Relaxed surfaces of In2Hf9Bi3Cs (P-3m1)

Miller indices refer to the conventional cell with roughly a = 6.2 Å, c = 22.9 Å. A slab's termination, or an adsorbate's site, needn't be the most stable one. Unless it was free, the lattice is the bulk crystal's, which may come from another functional.

A (0001) slab (6 Bi, 2 Cs, 18 Hf and 4 In atoms), relaxed in r2SCAN+rVV10:
30
Lattice="6.2235 0 0 -3.1118 5.3897 0 0 0 36.8794" pbc="T T F"
Cs 0 3.593 8.208
Bi 0 0 9.623
Bi 3.112 1.797 9.598
Bi 0 3.593 11.989
Hf 1.547 0.893 12.091
Hf 4.676 0.893 12.091
Hf 3.112 3.603 12.091
In 0 0 14.597
Hf 3.112 0.012 14.665
Hf 1.567 2.689 14.665
Hf 4.657 2.689 14.665
Hf 0 1.792 17.172
In 3.112 1.797 17.18
Hf -1.56 4.494 17.172
Hf 1.56 4.494 17.172
Hf 1.552 0.896 19.707
Hf 4.672 0.896 19.707
In 0 3.593 19.699
Hf 3.112 3.598 19.707
Hf -1.545 2.701 22.214
Hf 1.545 2.701 22.214
Hf 0 5.377 22.214
In 0 0 22.283
Hf 0 1.787 24.788
Hf -1.565 4.496 24.788
Hf 1.565 4.496 24.788
Bi 3.112 1.797 24.891
Bi 0 0 27.256
Bi 0 3.593 27.282
Cs 3.112 1.797 28.672

A (01-11) slab (12 Bi, 4 Cs, 36 Hf and 8 In atoms), relaxed in r2SCAN+rVV10 with the first 28 atoms held:
60
Lattice="6.2235 0 0 -3.1118 23.693 0 0 0 25.7649" pbc="T T F"
Hf -1.567 17.313 10.833
Hf 1.567 17.313 10.833
Hf 0 20.015 11.106
In 3.112 19.954 11.132
Cs 0 10.798 11.426
Hf -1.559 22.664 11.419
Hf 1.559 22.664 11.419
Hf 0 1.64 11.716
In 3.112 1.636 11.721
Hf 1.565 4.287 12.019
Hf 4.658 4.287 12.019
Hf 3.112 6.998 12.327
Bi 0 7.103 12.289
Bi 3.112 15.103 12.265
Hf 3.112 17.921 13.438
Bi 3.112 9.816 13.5
Bi 0 17.816 13.476
Hf -1.565 20.632 13.746
Hf 1.565 20.632 13.746
Hf 0 23.279 14.049
In 3.112 23.283 14.044
Hf 1.559 2.255 14.346
Hf 4.664 2.255 14.346
Cs 0 14.121 14.339
In 3.112 4.965 14.633
Hf 0 4.904 14.659
Hf 1.567 7.606 14.932
Hf 4.657 7.606 14.932
Bi 3.112 16.882 7.902
Hf 0 16.795 8.329
Bi 0 8.489 8.361
Hf -1.535 19.431 8.608
Hf 1.535 19.431 8.608
Cs 3.112 13.026 8.743
In 0 22.063 8.693
Hf 3.112 22.054 8.874
Hf 1.553 1.01 9.167
Hf 4.67 1.01 9.167
In 0 3.701 9.279
Hf 3.112 3.643 9.47
Bi 3.112 8.907 9.492
Hf 1.555 6.293 9.715
Hf 4.669 6.293 9.715
Bi 0 14.703 10.341
Bi 0 10.216 15.424
Hf -1.555 18.626 16.05
Hf 1.555 18.626 16.05
Bi 3.112 16.012 16.273
Hf 3.112 21.276 16.295
In 0 21.218 16.486
Hf 1.559 0.216 16.598
Hf 4.665 0.216 16.598
Hf 3.112 2.865 16.891
Cs 3.112 11.894 17.022
In 0 2.856 17.072
Hf 1.535 5.488 17.157
Hf 4.689 5.488 17.157
Hf 0 8.124 17.436
Bi 0 16.43 17.404
Bi 3.112 8.037 17.863

A (02-23) slab (30 Bi, 10 Cs, 90 Hf and 20 In atoms), relaxed in r2SCAN+rVV10 with the first 64 atoms held:
150
Lattice="6.2235 0 0 -3.1118 48.8946 0 0 0 32.3871" pbc="T T F"
Bi 3.112 10.107 13.277
Cs 0 14.477 13.649
Cs 0 36.2 13.652
Bi 3.112 40.57 14.024
In 0 -0.002 14.915
Hf 1.559 2.681 14.929
Hf 4.664 2.681 14.929
In 3.112 5.406 14.924
Hf 1.567 8.064 14.938
Hf 4.657 8.064 14.938
Bi 3.112 16.416 14.873
Hf 1.545 19.057 14.906
Hf 4.679 19.057 14.906
In 0 21.715 14.92
Hf 3.112 21.773 14.888
Hf -1.553 24.44 14.915
Hf 1.553 24.44 14.915
Hf 0 27.126 14.924
In 3.112 27.122 14.929
Hf -1.565 29.79 14.94
Hf 1.565 29.79 14.94
Bi 0 32.619 14.907
Bi 0 43.397 14.937
Hf 3.112 43.498 14.888
Hf -1.565 46.225 14.904
Hf 1.565 46.225 14.904
Hf 0 48.889 14.92
Hf 0 5.348 14.955
Bi 0 10.705 14.971
Hf 3.112 32.518 14.955
Bi 3.112 35.446 15.82
Cs 3.112 12.644 16.195
Cs 0 39.816 16.192
Bi 0 17.014 16.567
Bi 3.112 9.062 17.45
Hf 0 19.942 17.432
Hf 1.547 22.669 17.447
Hf 4.677 22.669 17.447
Bi 3.112 41.754 17.417
Hf -1.545 44.395 17.45
Hf 1.545 44.395 17.45
Hf 3.112 47.111 17.432
Hf 1.559 0.884 17.458
Hf 4.664 0.884 17.458
In 0 3.566 17.472
Hf 3.112 3.57 17.467
Hf 1.547 6.234 17.484
Hf 4.677 6.234 17.484
Hf 0 8.962 17.499
Bi 3.112 19.841 17.48
In 0 25.337 17.458
Hf 3.112 25.333 17.463
Hf -1.559 28.019 17.472
Hf 1.559 28.019 17.472
Hf 0 30.687 17.499
In 3.112 30.744 17.467
Hf -1.567 33.403 17.481
Hf 1.567 33.403 17.481
Bi 0 36.044 17.514
In 0 47.054 17.463
Bi 0 11.889 18.363
Cs 3.112 16.26 18.735
Cs 3.112 37.982 18.738
Bi 0 42.352 19.111
Bi 0 8.074 8.198
Bi 3.112 8.671 9.244
Bi 3.112 41.888 9.452
In 0 3.525 9.746
In 0 47.094 9.724
Hf 1.554 0.858 9.909
Hf 4.67 0.858 9.909
Hf 3.112 3.491 9.915
Hf 1.559 6.131 9.87
Hf 4.665 6.131 9.87
Hf 0 41.863 9.918
Hf -1.541 44.485 9.914
Hf 1.541 44.485 9.914
Hf 3.112 47.11 9.887
Cs 3.112 38.13 10.696
Cs 0 10.697 10.934
Bi 0 33.57 10.853
Bi 3.112 34.105 11.923
Bi 0 18.243 12.102
Bi 0 39.983 12.112
Bi 0 7.227 12.344
In 3.112 23.531 12.267
In 0 28.906 12.281
Hf 0 1.748 12.383
In 3.112 1.757 12.386
Hf 1.593 4.439 12.405
Hf 4.63 4.439 12.405
Hf 3.112 7.182 12.381
Hf 0 23.541 12.448
Hf -1.556 31.532 12.435
Hf 1.556 31.532 12.435
Hf -1.59 42.627 12.354
Hf 1.59 42.627 12.354
Hf 0 45.291 12.359
In 3.112 45.285 12.377
Hf -1.576 47.988 12.371
Hf 1.576 47.988 12.371
Hf 3.112 18.205 12.526
Hf 1.583 20.891 12.468
Hf 4.64 20.891 12.468
Hf -1.552 26.214 12.458
Hf 1.552 26.214 12.458
Hf 3.112 28.868 12.472
Hf 0 23.591 19.915
Hf -1.559 26.245 19.929
Hf 1.559 26.245 19.929
Hf 3.112 28.919 19.939
Hf -1.529 31.569 19.92
Hf 1.529 31.569 19.92
Hf 0 34.255 19.861
Hf 0 1.817 20.004
In 3.112 1.808 20.001
Hf 1.536 4.471 20.016
Hf 4.688 4.471 20.016
In 0 7.174 20.01
Hf 3.112 7.168 20.028
Hf 1.522 9.832 20.034
Hf 4.702 9.832 20.034
Hf 1.556 20.927 19.952
Hf 4.668 20.927 19.952
Bi 3.112 45.233 20.043
Hf 0 45.277 20.006
Hf -1.519 48.02 19.983
Hf 1.519 48.02 19.983
In 3.112 23.553 20.106
In 0 28.928 20.12
Bi 3.112 12.476 20.275
Bi 3.112 34.216 20.285
Bi 0 18.354 20.464
Bi 3.112 18.889 21.534
Cs 3.112 41.762 21.453
Cs 0 14.329 21.691
Hf 3.112 0.074 22.472
Hf 1.554 2.707 22.479
Hf 4.67 2.707 22.479
Hf 0 5.349 22.5
Hf 1.571 7.974 22.473
Hf 4.653 7.974 22.473
Hf 3.112 10.596 22.469
Hf -1.553 46.329 22.517
Hf 1.553 46.329 22.517
In 0 0.04 22.642
In 3.112 5.366 22.663
Bi 0 10.571 22.935
Bi 0 43.789 23.143
Bi 3.112 44.385 24.189

A (10-10) slab (12 Bi, 4 Cs, 36 Hf and 8 In atoms), relaxed in r2SCAN+rVV10 with the first 24 atoms held:
60
Lattice="6.2235 0 0 0 23.0718 0 0 0 28.9815" pbc="T T F"
Hf 1.567 6.344 12.688
Hf 4.657 6.344 12.688
Hf 1.559 21.806 12.692
Hf 4.664 21.806 12.692
In 0 1.261 13.592
Hf 3.112 1.266 13.589
Bi 0 8.825 13.592
Cs 0 12.822 13.592
Bi 0 16.617 13.592
Hf 3.112 16.728 13.58
Hf 1.547 3.775 14.485
Hf 4.677 3.775 14.485
Hf 1.565 19.297 14.496
Hf 4.658 19.297 14.496
Hf 0 6.344 15.402
Bi 3.112 6.455 15.389
Cs 3.112 10.25 15.389
Bi 3.112 14.247 15.389
Hf 0 21.806 15.393
In 3.112 21.811 15.389
Hf 1.553 1.266 16.289
Hf 4.671 1.266 16.289
Hf 1.545 16.728 16.294
Hf 4.679 16.728 16.294
Bi 3.112 16.986 7.989
Hf 0 16.877 8.36
Hf 1.547 19.369 9.219
Hf 4.677 19.369 9.219
Bi 0 14.374 9.863
In 0 21.893 9.918
Hf 3.112 21.863 10.091
Hf 1.587 16.827 10.91
Hf 4.636 16.827 10.91
Hf 1.555 1.28 10.975
Hf 4.668 1.28 10.975
Bi 3.112 14.313 11.606
In 3.112 3.881 11.7
Hf 0 19.298 11.792
In 3.112 19.29 11.822
Hf 0 3.791 11.894
Bi 3.112 8.807 11.996
Bi 0 14.337 17.141
Hf 3.112 19.283 17.08
In 0 3.793 17.16
Hf 3.112 3.788 17.191
Bi 0 8.753 17.242
In 0 19.188 17.282
Hf 1.556 21.787 18.002
Hf 4.668 21.787 18.002
Hf 1.513 6.271 18.103
Hf 4.71 6.271 18.103
Hf 0 1.21 18.882
Cs 3.112 12.913 18.892
In 3.112 1.162 19.065
Bi 3.112 8.687 19.208
Hf 1.571 3.676 19.753
Hf 4.652 3.676 19.753
Hf 3.112 6.154 20.616
Cs 0 9.653 21.03
Bi 0 5.923 21.088

A (02-21) slab (24 Bi, 8 Cs, 72 Hf and 16 In atoms), relaxed in r2SCAN+rVV10 with the first 60 atoms held:
120
Lattice="6.2235 0 0 -3.1118 46.4573 0 0 0 30.1011" pbc="T T F"
Hf 1.559 1.779 12.675
Hf 4.664 1.779 12.675
Bi 3.112 9.387 12.689
In 0 25.002 12.674
Hf 3.112 25.007 12.669
Bi 3.112 38.109 12.952
Hf 0 4.376 13.285
In 3.112 4.439 13.267
Hf -1.547 27.602 13.269
Hf 1.547 27.602 13.269
Cs 3.112 34.139 13.415
Hf 3.112 17.447 13.543
Bi 0 17.338 13.569
Hf -1.545 40.678 13.562
Hf 1.545 40.678 13.562
Hf 1.567 7.03 13.862
Hf 4.657 7.03 13.862
Hf 0 30.26 13.881
Bi 3.112 30.37 13.856
Cs 0 13.569 14.009
Hf 3.112 43.332 14.139
Hf 1.565 20.105 14.155
Hf 4.658 20.105 14.155
In 0 43.269 14.158
Bi 0 9.599 14.473
Bi 0 38.321 14.736
Hf -1.553 45.929 14.749
Hf 1.553 45.929 14.749
Hf 0 22.701 14.755
In 3.112 22.706 14.751
Hf 3.112 2.091 15.346
In 0 2.086 15.35
Hf -1.553 25.32 15.352
Hf 1.553 25.32 15.352
Bi 0 32.928 15.366
Bi 3.112 15.193 15.628
Hf 1.547 4.686 15.946
Hf 4.677 4.686 15.946
In 0 27.98 15.943
Hf 3.112 27.917 15.962
Cs 3.112 11.223 16.092
Hf 1.545 17.762 16.239
Hf 4.679 17.762 16.239
Bi 3.112 40.88 16.246
Hf 0 40.989 16.22
Bi 3.112 7.454 16.532
Hf -1.545 30.571 16.539
Hf 1.545 30.571 16.539
Hf 0 7.344 16.558
Cs 3.112 37.111 16.686
In 0 20.353 16.834
Hf 3.112 20.416 16.816
Hf -1.547 43.647 16.832
Hf 1.547 43.647 16.832
Bi 3.112 33.141 17.149
Bi 0 15.405 17.412
Hf 1.553 23.013 17.426
Hf 4.671 23.013 17.426
In 0 46.247 17.427
Hf 3.112 46.243 17.432
Bi 3.112 17.051 7.961
Hf 0 16.987 8.335
Hf 1.544 19.562 8.904
Hf 4.679 19.562 8.904
In 0 22.15 9.298
Hf 3.112 22.14 9.455
Bi 0 14.683 10.131
Hf -1.557 24.712 10.057
Hf 1.557 24.712 10.057
Bi 3.112 32.205 10.114
In 3.112 27.351 10.484
Bi 0 40.54 10.641
Hf 0 27.274 10.675
Hf 1.582 17.246 10.88
Hf 4.641 17.246 10.88
Cs 0 36.636 11.055
Hf 3.112 40.389 11.059
Hf -1.56 29.87 11.21
Hf 1.56 29.87 11.21
Bi 0 32.484 11.28
Hf 0 19.812 11.475
In 3.112 19.8 11.498
Hf -1.582 43.022 11.586
Hf 1.582 43.022 11.586
Bi 3.112 14.828 11.858
In 3.112 45.64 11.97
Hf 1.58 22.424 12.056
Hf 4.644 22.424 12.056
Hf 0 45.616 12.156
Hf 0 25.634 17.945
Hf 1.535 2.376 18.04
Hf 4.689 2.376 18.04
Bi 0 9.948 18.099
In 3.112 25.609 18.134
Hf -1.582 28.228 18.515
Hf 1.582 28.228 18.515
In 0 5.008 18.602
Hf 3.112 5.001 18.626
Bi 0 38.764 18.821
Hf -1.56 41.379 18.892
Hf 1.56 41.379 18.892
Hf 3.112 30.86 19.042
Cs 0 34.612 19.037
Hf 1.516 7.581 19.247
Hf 4.708 7.581 19.247
Cs 3.112 14.265 19.298
Hf 0 43.974 19.424
Bi 0 30.71 19.462
In 3.112 43.899 19.618
Hf 1.556 0.081 20.04
Hf 4.668 0.081 20.04
Bi 3.112 39.043 19.988
Bi 3.112 10.112 20.059
Hf 0 2.655 20.633
In 3.112 2.632 20.801
Hf 1.572 5.206 21.191
Hf 4.652 5.206 21.191
Cs 0 11.297 21.748
Hf 3.112 7.767 21.76
Bi 0 7.595 22.251

A (11-20) slab (24 Bi, 8 Cs, 72 Hf and 16 In atoms), relaxed in r2SCAN+rVV10:
120
Lattice="10.7795 0 0 0 23.0718 0 0 0 28.8491" pbc="T T F"
Hf 2.668 3.617 8.316
Hf 8.112 19.455 8.316
Hf 0.894 1.23 8.406
Hf 9.885 21.842 8.406
Hf 4.374 5.986 8.585
Hf 6.405 17.086 8.585
Bi 3.328 8.686 9.247
Bi 7.452 14.386 9.247
Cs 7.233 10.041 9.402
Cs 3.546 13.031 9.402
Bi 7.236 6.147 9.594
Bi 3.544 16.925 9.594
In 3.665 1.16 9.682
In 10.761 3.805 9.679
In 0.018 19.266 9.679
In 7.114 21.911 9.682
Hf 8.976 1.277 9.812
Hf 5.439 3.61 9.822
Hf 1.744 6.206 9.822
Bi 0.204 8.807 9.827
Bi 10.575 14.265 9.827
Hf 9.036 16.866 9.822
Hf 5.34 19.462 9.822
Hf 1.803 21.794 9.812
Hf 0.896 1.237 11.318
Hf 2.8 3.777 11.276
Hf 8.16 3.783 11.319
Hf 9.958 6.342 11.273
Hf 0.822 16.73 11.273
Hf 2.62 19.289 11.319
Hf 7.979 19.294 11.276
Hf 9.884 21.835 11.318
Hf 6.298 1.254 11.376
Hf 4.588 6.346 11.384
Hf 6.192 16.726 11.384
Hf 4.482 21.818 11.376
Bi 9.047 8.878 12.68
Bi 1.732 14.194 12.68
Bi 5.608 8.813 12.834
Bi 5.172 14.258 12.834
Hf 3.63 1.259 12.888
In 9.005 1.265 12.869
Hf 0.041 3.801 12.859
In 5.454 3.841 12.869
Hf 7.324 6.333 12.859
Bi 1.891 6.436 12.873
Cs 2.047 10.233 12.863
Cs 8.733 12.839 12.863
Bi 8.888 16.635 12.873
Hf 3.455 16.738 12.859
In 5.325 19.231 12.869
Hf 10.738 19.271 12.859
In 1.774 21.807 12.869
Hf 7.149 21.813 12.888
Hf 0.917 1.276 14.429
Hf 6.307 1.276 14.42
Hf 8.168 3.792 14.396
Hf 4.631 6.375 14.43
Hf 10.021 6.375 14.419
Hf 0.758 16.697 14.419
Hf 6.148 16.697 14.43
Hf 2.612 19.28 14.396
Hf 4.473 21.796 14.42
Hf 9.863 21.796 14.429
Hf 2.778 3.792 14.453
Hf 8.001 19.28 14.453
In 3.616 1.265 15.98
Hf 9.02 1.259 15.961
In 0.064 3.841 15.98
Hf 5.431 3.801 15.99
Hf 1.935 6.333 15.99
Bi 7.281 6.436 15.976
Bi 0.218 8.813 16.015
Cs 7.436 10.233 15.987
Cs 3.343 12.839 15.987
Bi 10.561 14.258 16.015
Bi 3.499 16.635 15.976
Hf 8.845 16.738 15.99
In 10.715 19.231 15.98
Hf 5.349 19.271 15.99
Hf 1.76 21.813 15.961
In 7.164 21.807 15.98
Bi 3.658 8.878 16.169
Bi 7.122 14.194 16.169
Hf 6.285 1.237 17.531
Hf 0.908 1.254 17.473
Hf 2.77 3.783 17.53
Hf 9.977 6.346 17.465
Hf 0.802 16.726 17.465
Hf 8.009 19.289 17.53
Hf 4.494 21.835 17.531
Hf 9.872 21.818 17.473
Hf 8.19 3.777 17.573
Hf 4.568 6.342 17.576
Hf 6.211 16.73 17.576
Hf 2.589 19.294 17.573
Hf 3.587 1.277 19.037
Hf 0.049 3.61 19.028
Hf 7.134 6.206 19.027
Bi 5.594 8.807 19.022
Bi 5.185 14.265 19.022
Hf 3.646 16.866 19.027
Hf 10.73 19.462 19.028
Hf 7.193 21.794 19.037
In 9.055 1.16 19.167
In 5.371 3.805 19.17
In 5.408 19.266 19.17
In 1.724 21.911 19.167
Bi 1.846 6.147 19.255
Bi 8.933 16.925 19.255
Cs 1.844 10.041 19.447
Cs 8.936 13.031 19.447
Bi 8.718 8.686 19.602
Bi 2.062 14.386 19.602
Hf 9.764 5.986 20.264
Hf 1.015 17.086 20.264
Hf 6.284 1.23 20.443
Hf 4.496 21.842 20.443
Hf 8.057 3.617 20.533
Hf 2.722 19.455 20.533

A (01-12) slab (18 Bi, 6 Cs, 54 Hf and 12 In atoms), relaxed in r2SCAN+rVV10 with the first 60 atoms held:
90
Lattice="6.2235 0 0 0 25.4658 0 0 0 33.6139" pbc="T T F"
Bi 0 7.369 12.447
Hf 3.112 7.274 12.506
Hf 1.565 4.558 12.763
Hf 4.658 4.558 12.763
Hf 0 1.906 13.012
In 3.112 1.903 13.018
Cs 0 14.659 13.007
Bi 3.112 10.273 13.073
Hf 1.553 24.698 13.272
Hf 4.671 24.698 13.272
In 0 21.987 13.549
Hf 3.112 22.041 13.512
Hf 1.545 19.341 13.801
Hf 4.679 19.341 13.801
Bi 3.112 16.71 14.032
Bi 0 11.038 14.699
Hf 1.567 8.406 14.93
Hf 4.657 8.406 14.93
Hf 0 5.706 15.219
In 3.112 5.76 15.182
Hf 1.559 3.049 15.459
Hf 4.664 3.049 15.459
In 0 0.379 15.713
Hf 3.112 0.376 15.718
Cs 3.112 13.089 15.724
Bi 0 17.474 15.658
Hf 1.547 23.189 15.968
Hf 4.677 23.189 15.968
Hf 0 20.474 16.225
Bi 3.112 20.378 16.284
Bi 3.112 9.651 17.33
Hf 0 9.555 17.389
Hf 1.547 6.84 17.646
Hf 4.677 6.84 17.646
In 0 4.184 17.901
Hf 3.112 4.187 17.895
Cs 3.112 16.94 17.89
Bi 0 12.555 17.956
Hf 1.559 1.514 18.155
Hf 4.664 1.514 18.155
Hf 0 24.323 18.395
In 3.112 24.269 18.432
Hf 1.567 21.622 18.684
Hf 4.657 21.622 18.684
Bi 0 18.991 18.915
Bi 3.112 13.319 19.582
Hf 1.545 10.688 19.813
Hf 4.679 10.688 19.813
In 0 8.041 20.065
Hf 3.112 7.987 20.102
Hf 1.553 5.33 20.342
Hf 4.671 5.33 20.342
Bi 3.112 19.755 20.541
Hf 0 2.657 20.601
In 3.112 2.66 20.596
Cs 0 15.37 20.607
Hf 1.565 0.005 20.851
Hf 4.658 0.005 20.851
Hf 3.112 22.755 21.108
Bi 0 22.659 21.167
Bi 0 7.761 8.239
Bi 3.112 8.457 9.227
Hf 1.557 5.992 10.097
Hf 4.666 5.992 10.097
In 0 3.378 10.205
Hf 3.112 3.36 10.382
Hf 1.553 0.731 10.653
Hf 4.67 0.731 10.653
Cs 0 10.654 10.679
In 3.112 23.516 10.719
Hf 0 23.542 10.897
Bi 0 18.249 11.072
Hf 1.582 20.913 11.191
Hf 4.642 20.913 11.191
Hf 3.112 18.247 11.515
Hf 3.112 11.781 22.099
Hf 1.582 9.115 22.423
Hf 4.642 9.115 22.423
Bi 0 11.78 22.542
Hf 0 6.487 22.717
In 3.112 6.513 22.895
Cs 0 19.375 22.935
Hf 1.553 3.832 22.961
Hf 4.67 3.832 22.961
Hf 3.112 1.203 23.232
In 0 1.184 23.409
Hf 1.557 24.036 23.517
Hf 4.666 24.036 23.517
Bi 3.112 21.571 24.386
Bi 0 22.268 25.375

A (11-21) slab (24 Bi, 8 Cs, 72 Hf and 16 In atoms), relaxed in r2SCAN+rVV10 with the first 54 atoms held:
120
Lattice="10.7795 0 0 5.3897 23.2807 0 0 0 30.433" pbc="T T F"
Bi 7.186 13.287 12.495
Bi 10.779 13.291 12.496
Hf 2.7 2.702 12.628
Hf 8.09 2.7 12.646
Bi 14.373 15.636 12.812
Hf 8.996 15.746 12.827
Hf 4.498 5.245 12.991
Hf 9.888 5.248 12.97
In 10.779 18.228 13.161
Hf 5.4 18.292 13.17
In 7.186 20.784 13.506
Hf 12.572 20.778 13.505
Hf 3.597 0.007 13.844
In 8.983 0.002 13.843
Hf 10.769 2.493 14.179
In 5.39 2.557 14.188
Hf 6.282 15.537 14.379
Hf 11.671 15.54 14.358
Hf 7.174 5.039 14.522
Bi 1.797 5.149 14.537
Hf 8.079 18.085 14.703
Hf 13.469 18.083 14.721
Bi 5.39 7.494 14.854
Bi 8.983 7.498 14.854
Cs 12.576 8.91 15.045
Hf 9.883 20.571 15.044
Hf 15.273 20.57 15.05
Cs 8.983 11.459 15.388
Hf 6.286 23.079 15.389
Hf 11.676 23.08 15.383
Bi 5.39 12.875 15.579
Bi 12.576 12.871 15.579
Hf 2.7 2.284 15.73
Hf 8.09 2.286 15.712
Bi 8.983 15.22 15.896
Hf 3.606 15.33 15.911
Hf 4.498 4.832 16.054
Hf 9.888 4.83 16.075
In 5.39 17.812 16.245
Hf 10.79 17.876 16.254
Hf 7.183 20.363 16.589
In 12.576 20.368 16.59
In 8.983 22.866 16.927
Hf 14.376 22.871 16.928
Hf 5.379 2.077 17.263
In 10.779 2.141 17.272
Hf 6.282 15.124 17.442
Hf 11.671 15.121 17.463
Hf 1.784 4.623 17.606
Bi 7.186 4.733 17.621
Hf 8.079 17.667 17.805
Hf 13.469 17.67 17.787
Bi 3.593 7.082 17.938
Bi 10.779 7.078 17.937
Hf 11.914 16.71 8.654
Hf 13.569 19.07 8.664
Bi 13.032 13.96 8.886
Cs 9.302 12.592 9.075
Hf 15.31 21.416 9.101
Hf 0.873 0.587 9.417
Bi 5.376 13.751 9.502
Bi 9.034 16.355 9.634
Hf 2.621 2.949 9.666
Hf 14.547 16.307 9.845
In 5.48 18.703 10.011
Hf 4.329 5.296 10.173
Hf 10.767 18.869 10.174
In 12.531 21.301 10.355
Hf 7.223 21.177 10.482
In 3.641 0.341 10.676
Hf 8.954 0.426 10.817
In 10.691 2.952 11.025
Hf 5.364 2.769 11.159
Bi 3.219 7.849 11.211
Bi 7.178 5.317 11.275
Hf 6.325 15.974 11.284
Hf 11.695 15.94 11.355
Hf 1.682 5.298 11.479
Hf 13.422 18.502 11.581
Bi 10.874 7.837 11.738
Hf 8.07 18.491 11.655
Cs 7.052 9.146 11.808
Hf 9.893 20.993 12.033
Hf 15.291 21.014 11.978
Cs 3.454 11.814 12.201
Hf 0.874 0.182 12.3
Hf 6.275 0.194 12.356
Hf 9.906 20.187 18.133
Hf 15.284 20.175 18.077
Cs 7.325 8.555 18.232
Hf 6.276 22.657 18.4
Hf 11.657 22.636 18.455
Cs 3.728 11.224 18.625
Bi 10.685 12.532 18.695
Hf 2.709 1.878 18.778
Hf 8.137 1.867 18.852
Hf 9.097 15.071 18.954
Hf 4.454 4.395 19.149
Hf 9.864 4.429 19.078
Bi 7.56 12.52 19.222
Bi 3.601 15.053 19.158
Hf 5.415 17.601 19.274
In 10.868 17.417 19.408
Hf 12.605 19.943 19.616
In 7.139 20.029 19.757
Hf 8.947 22.473 19.951
In 14.417 22.349 20.078
Hf 10.792 1.5 20.259
Hf 6.451 15.074 20.26
In 5.3 1.667 20.422
Hf 7.012 4.063 20.588
Bi 1.745 4.015 20.799
Hf 8.159 17.42 20.767
Bi 5.404 6.618 20.931
Hf 9.906 19.782 21.016
Hf 11.638 22.234 21.332
Cs 12.257 7.777 21.358
Bi 8.527 6.409 21.547
Hf 7.99 1.299 21.769
Hf 9.645 3.659 21.779

A (02-21) slab (24 Bi, 8 Cs, 72 Hf and 16 In atoms), relaxed in r2SCAN+rVV10 with the first 50 atoms held:
120
Lattice="6.2235 0 0 -3.1118 46.4573 0 0 0 26.4955" pbc="T T F"
Bi 3.112 38.109 11.149
Hf 0 4.376 11.482
In 3.112 4.439 11.464
Hf -1.547 27.602 11.466
Hf 1.547 27.602 11.466
Cs 3.112 34.139 11.613
Hf 3.112 17.447 11.741
Bi 0 17.338 11.766
Hf -1.545 40.678 11.759
Hf 1.545 40.678 11.759
Hf 1.567 7.03 12.059
Hf 4.657 7.03 12.059
Hf 0 30.26 12.078
Bi 3.112 30.37 12.053
Cs 0 13.569 12.206
Hf 3.112 43.332 12.337
Hf 1.565 20.105 12.353
Hf 4.658 20.105 12.353
In 0 43.269 12.355
Bi 0 9.599 12.67
In 3.112 22.706 12.948
Bi 0 38.321 12.933
Hf -1.553 45.929 12.947
Hf 1.553 45.929 12.947
Hf 0 22.701 12.952
In 0 2.086 13.548
Hf 3.112 2.091 13.543
Hf -1.553 25.32 13.549
Hf 1.553 25.32 13.549
Bi 0 32.928 13.563
Bi 3.112 15.193 13.826
Hf 1.547 4.686 14.143
Hf 4.677 4.686 14.143
In 0 27.98 14.141
Hf 3.112 27.917 14.159
Cs 3.112 11.223 14.289
Hf 1.545 17.762 14.436
Hf 4.679 17.762 14.436
Bi 3.112 40.88 14.443
Hf 0 40.989 14.417
Bi 3.112 7.454 14.729
Hf -1.545 30.571 14.736
Hf 1.545 30.571 14.736
Hf 0 7.344 14.755
Cs 3.112 37.111 14.883
In 0 20.353 15.032
Hf 3.112 20.416 15.013
Hf -1.547 43.647 15.029
Hf 1.547 43.647 15.029
Bi 3.112 33.141 15.347
In 3.112 1.539 8.221
Bi 3.112 32.16 8.303
Hf 0 1.507 8.351
Hf -1.537 24.703 8.369
Hf 1.537 24.703 8.369
Bi 0 14.838 8.479
In 3.112 27.29 8.671
Cs 0 10.728 8.84
Hf 0 27.195 8.827
Bi 0 40.496 8.828
Hf 1.556 4.038 8.865
Hf 4.667 4.038 8.865
Hf 1.526 17.332 9.177
Hf 4.697 17.332 9.177
Hf 3.112 40.368 9.247
Bi 0 6.739 9.25
Cs 0 36.602 9.282
Hf -1.56 29.823 9.404
Hf 1.56 29.823 9.404
Hf 3.112 6.751 9.5
In 3.112 19.867 9.477
Bi 0 32.446 9.461
Bi 3.112 14.815 9.817
Hf 0 19.857 9.812
Hf -1.577 42.976 9.775
Hf 1.577 42.976 9.775
In 3.112 45.571 10.17
Hf 1.55 22.438 10.299
Hf 4.673 22.438 10.299
Hf 0 45.598 10.26
Bi 3.112 9.375 10.847
Hf 1.537 1.74 10.885
Hf 4.686 1.74 10.885
In 0 25.014 10.923
Hf 3.112 25.008 10.898
Bi 0 15.417 15.648
Hf 1.575 23.051 15.61
Hf 4.649 23.051 15.61
In 0 46.236 15.573
Hf 3.112 46.242 15.598
Hf 1.562 2.354 16.196
Hf 4.662 2.354 16.196
Hf 0 25.651 16.235
In 3.112 25.678 16.326
Hf 3.112 4.935 16.684
Bi 0 9.977 16.679
Hf -1.577 28.274 16.72
Hf 1.577 28.274 16.72
In 0 4.925 17.019
Hf 0 18.041 16.996
Bi 0 38.803 17.035
Hf -1.56 41.426 17.091
Hf 1.56 41.426 17.091
Bi 3.112 18.052 17.245
Hf 3.112 30.881 17.248
Cs 0 34.647 17.214
Hf 1.585 7.46 17.319
Hf 4.638 7.46 17.319
Hf 1.556 20.754 17.63
Hf 4.668 20.754 17.63
Cs 3.112 14.064 17.655
Bi 0 30.754 17.667
Hf 0 44.055 17.669
In 3.112 43.959 17.825
Bi 3.112 9.954 18.016
Hf 1.574 0.089 18.127
Hf 4.649 0.089 18.127
Hf 3.112 23.285 18.145
Bi 3.112 39.089 18.193
In 0 23.253 18.274
